Relaxed structures from a DFT study of S on O's site next to a vacancy of Si in SiO2 (P3221)

They can include metastable forms, forms that only their symmetry keeps from distorting, and reference structures, such as a clean host or a free molecule. Many lattices were held, and may come from another functional. Learned potentials proposed many of the starting structures, and made any amorphous part.

A supercell with the defect (95 O, 1 S and 47 Si atoms, charge +2), relaxed in r2SCAN:
143
Lattice="-12.2981 4.2602 0 -2.4596 -12.7805 0 7.3788 4.2602 10.8321" pbc="T T T"
Si -10.978 -2.006 0.028
Si -1.124 -2.031 0.081
O -2.13 -6.21 0.415
O -4.569 -10.308 0.587
O -7.023 -6.055 0.569
O -11.961 -5.985 0.603
O -4.469 -1.946 0.626
O -9.488 -1.771 0.6
O -11.967 2.687 0.557
O -7.063 2.485 0.718
O -9.552 1.68 1.064
O -2.111 -11.006 1.171
O -4.574 -6.777 1.177
O -9.486 -6.718 1.164
O -7.002 -2.426 1.198
O -4.572 1.778 1.177
O -11.965 -2.405 1.256
O -1.93 -2.669 1.516
Si -1.206 -6.493 1.706
Si -10.958 2.099 1.703
Si -3.576 -10.744 1.789
Si -10.96 -6.486 1.766
Si -6.054 -6.527 1.775
Si -8.487 -2.184 1.795
Si -3.606 -2.273 1.933
Si -6.022 2 1.856
O 0.526 -3.463 2.255
O -11.468 -7.857 2.431
O -6.586 -7.881 2.465
O -1.647 -7.787 2.538
O -9.036 -3.54 2.497
O -6.487 0.602 2.516
O -1.644 0.673 2.479
O -4.04 -3.645 2.619
O -1.4 -5.175 2.659
Si -0.992 -3.645 2.729
O -3.532 -9.59 2.915
O -6.028 -5.352 2.892
O -10.913 -5.34 2.926
O 1.449 -1.113 2.908
O -8.476 -1.046 2.931
O -3.519 -1.053 2.953
O -5.973 3.124 3.011
Si -7.527 -8.481 3.634
Si -2.633 -8.462 3.627
Si -9.936 -4.268 3.588
Si -7.528 0.056 3.627
Si -2.613 0.117 3.64
Si -9.961 4.318 3.584
Si -5.141 -4.259 3.657
O -1.347 -2.989 4.122
O -8.491 -7.328 4.233
O -6.067 -3.054 4.189
O -8.451 1.25 4.191
O 1.359 1.196 4.175
O -3.608 -7.347 4.264
O -3.57 1.25 4.255
O -10.913 -3.126 4.403
O -1.716 -9.103 4.802
O -9.07 -4.852 4.811
O -1.716 -0.513 4.829
O -9.069 3.725 4.791
O -4.158 3.733 4.845
O -4.333 -4.9 4.892
O -6.728 -0.613 4.868
Si -8.551 -6.263 5.438
Si -6.154 -2.011 5.425
Si -1.242 -1.953 5.382
Si -8.538 2.325 5.397
Si 1.26 2.26 5.386
Si -3.751 -6.287 5.468
Si -3.637 2.336 5.463
O 0.263 -1.881 5.934
S 1.363 -7.39 5.969
O 2.722 2.504 6.045
O -7.104 -5.997 6.086
O -2.312 -5.98 6.128
O -4.713 -1.782 6.099
O -7.091 2.547 6.069
O -2.175 2.565 6.105
O 0.146 -6.482 6.212
O 2.535 -6.412 6.294
O -7.166 -2.653 6.526
O -2.217 -2.491 6.541
O 2.743 -2.488 6.525
O 0.268 1.694 6.524
O -4.698 -6.875 6.631
O -4.64 1.793 6.612
O -7.111 6.039 6.594
Si 1.27 -2.282 7.142
Si -1.239 -6.475 7.191
Si -3.662 -2.274 7.23
Si -6.116 1.993 7.232
Si -1.155 1.999 7.226
Si 3.712 1.973 7.211
Si -6.141 -6.544 7.266
Si -8.496 -2.495 7.385
O -1.515 -7.934 7.804
O 0.792 -3.66 7.825
O -6.665 0.59 7.819
O 3.202 0.584 7.833
O -4.139 -3.679 7.861
O -1.74 0.646 7.87
O -4.296 4.893 7.901
O -8.918 -3.856 8.131
O 1.278 -1.131 8.281
O 3.83 -5.508 8.37
O -6.021 -5.43 8.428
O -1.019 -5.431 8.372
O -3.571 -1.161 8.397
O -6.081 3.067 8.448
O -0.947 3.102 8.392
O 3.758 3.085 8.398
Si -5.057 -4.288 9.041
Si -0.122 -4.246 9.014
Si 2.256 -0.057 8.978
Si -7.57 -0.05 8.991
Si -2.642 -0.007 9.039
Si 0.014 4.233 9.007
Si -5.14 4.204 9.08
Si 2.221 -8.625 9.161
O 1.347 -7.363 9.639
O 3.685 -3.242 9.597
O -1.099 -3.128 9.636
O -0.901 5.404 9.632
O -5.989 -3.13 9.671
O -3.595 1.098 9.734
O 1.363 1.085 9.687
O -6.073 5.313 9.837
O 3.2 -0.717 10.113
O -4.102 -4.909 10.19
O 0.806 -4.856 10.188
O -6.616 -0.627 10.161
O -1.655 -0.613 10.168
O -4.131 3.626 10.196
O 0.983 3.629 10.16
O 5.379 3.48 10.465
Si 3.72 -2.105 10.741
Si 1.323 -6.24 10.827
Si -6.05 -1.989 10.816
Si -1.126 -1.997 10.795
Si 1.393 2.217 10.83
Si -1.087 6.491 10.813
